Relaxed surfaces of LiO2HgNa (P4/nmm)

Miller indices refer to the conventional cell with roughly a = 3.5 Å, c = 12.3 Å. A slab's termination, or an adsorbate's site, needn't be the most stable one. Unless it was free, the lattice is the bulk crystal's, which may come from another functional.

A (001) slab (2 Hg, 2 Li, 2 Na and 4 O atoms), relaxed in r2SCAN:
10
Lattice="3.4473 0 0 0 3.4473 0 0 0 25.1846" pbc="T T F"
Na 0 1.724 7.466
O 1.724 0 7.767
Hg 1.724 0 9.744
O 1.724 0 11.718
Li 0 0 12.592
Li 1.724 1.724 12.592
O 0 1.724 13.466
Hg 0 1.724 15.441
O 0 1.724 17.417
Na 1.724 0 17.718

A (101) slab (8 Hg, 8 Li, 8 Na and 16 O atoms), relaxed in r2SCAN:
40
Lattice="3.4473 0 0 0 12.7732 0 0 0 26.96" pbc="T T F"
Na 0 4.867 7.748
Li 0 12.133 7.654
O 1.724 0.086 7.82
Hg 1.724 1.976 8.335
O 0 6.834 8.534
Hg 0 8.769 8.665
O 1.724 3.886 8.852
O 0 10.733 8.939
Li 1.724 11.499 9.24
Na 1.724 6.086 9.863
Na 0 3.678 10.734
Li 0 10.962 10.909
O 1.724 11.788 11.183
O 0 5.795 11.599
Hg 1.724 0.924 11.671
Hg 0 7.727 11.991
O 1.724 2.835 12.156
O 0 9.661 12.38
Li 1.724 10.483 12.635
Na 1.724 4.987 13.031
Na 0 2.669 13.929
Li 0 9.946 14.325
O 1.724 10.769 14.58
O 0 4.821 14.804
Hg 1.724 12.702 14.969
Hg 0 6.732 15.289
O 1.724 1.861 15.361
O 0 8.641 15.777
Li 1.724 9.468 16.051
Na 1.724 3.978 16.226
Na 0 1.57 17.097
Li 0 8.93 17.72
O 1.724 9.696 18.021
O 0 3.77 18.108
Hg 1.724 11.66 18.295
O 1.724 0.822 18.426
Hg 0 5.68 18.625
O 0 7.571 19.14
Na 1.724 2.79 19.212
Li 1.724 8.296 19.306

A (111) slab (10 Hg, 10 Li, 10 Na and 20 O atoms), relaxed in r2SCAN:
50
Lattice="4.8752 0 0 2.4376 12.5385 0 0 0 26.4355" pbc="T T F"
O 1.219 0.843 7.497
Hg 1.219 2.761 7.823
O 1.219 4.678 8.267
Na 3.656 4.979 8.358
Li 2.531 12.345 8.437
Li 4.782 12.345 8.437
Na 6.094 6.798 8.808
O 3.656 7.184 8.887
Hg 3.656 9.127 9.08
O 3.656 11.086 9.332
O 3.656 0.166 9.718
Hg 3.656 2.111 10.143
O 3.656 4.03 10.588
Na 1.219 4.394 10.66
Li 2.436 11.612 10.774
Li 4.877 11.612 10.774
Na 3.656 6.298 11.106
O 6.094 6.642 11.196
Hg 6.094 8.582 11.519
O 6.094 10.533 11.823
O 3.656 12.204 12.161
Hg 1.219 1.606 12.534
O 1.219 3.536 12.921
Na 3.656 3.899 13
Li 2.439 11.117 13.218
Li 4.873 11.117 13.218
Na 1.219 5.796 13.436
O 3.656 6.159 13.515
Hg 3.656 8.089 13.902
O 3.656 10.03 14.275
O 6.094 11.701 14.613
Hg 3.656 1.113 14.917
O 3.656 3.053 15.239
Na 1.219 3.397 15.329
Li 2.436 10.621 15.661
Li 4.877 10.621 15.661
Na 3.656 5.301 15.775
O 1.219 5.665 15.848
Hg 6.094 7.584 16.292
O 6.094 9.529 16.717
O 3.656 11.148 17.104
Hg 1.219 0.568 17.355
O 1.219 2.512 17.549
Na 3.656 2.898 17.628
Li 2.531 9.888 17.999
Li 4.782 9.888 17.999
Na 1.219 4.716 18.078
O 3.656 5.017 18.168
Hg 3.656 6.934 18.612
O 3.656 8.852 18.938

A (100) slab (6 Hg, 6 Li, 6 Na and 12 O atoms), relaxed in r2SCAN:
30
Lattice="3.4473 0 0 0 12.2992 0 0 0 23.4383" pbc="T T F"
Li 0 0.124 7.325
O 1.724 0.775 7.298
Hg 1.724 2.746 7.501
Na 1.724 6.759 7.602
O 1.724 4.658 7.862
O 0 7.435 8.925
Hg 0 9.413 9.007
O 0 11.38 9.05
Li 1.724 12.262 9.052
Na 0 4.991 9.331
O 1.724 0.833 10.819
Na 1.724 7.087 10.775
Li 0 12.264 10.829
Hg 1.724 2.805 10.951
O 1.724 4.776 11.107
O 0 7.523 12.331
Hg 0 9.494 12.487
Li 1.724 0.035 12.61
O 0 11.466 12.62
Na 0 5.212 12.663
Na 1.724 7.308 14.108
Li 0 0.037 14.386
O 1.724 0.919 14.389
Hg 1.724 2.886 14.431
O 1.724 4.864 14.513
O 0 7.641 15.576
Na 0 5.54 15.837
Hg 0 9.553 15.937
O 0 11.524 16.14
Li 1.724 12.176 16.113
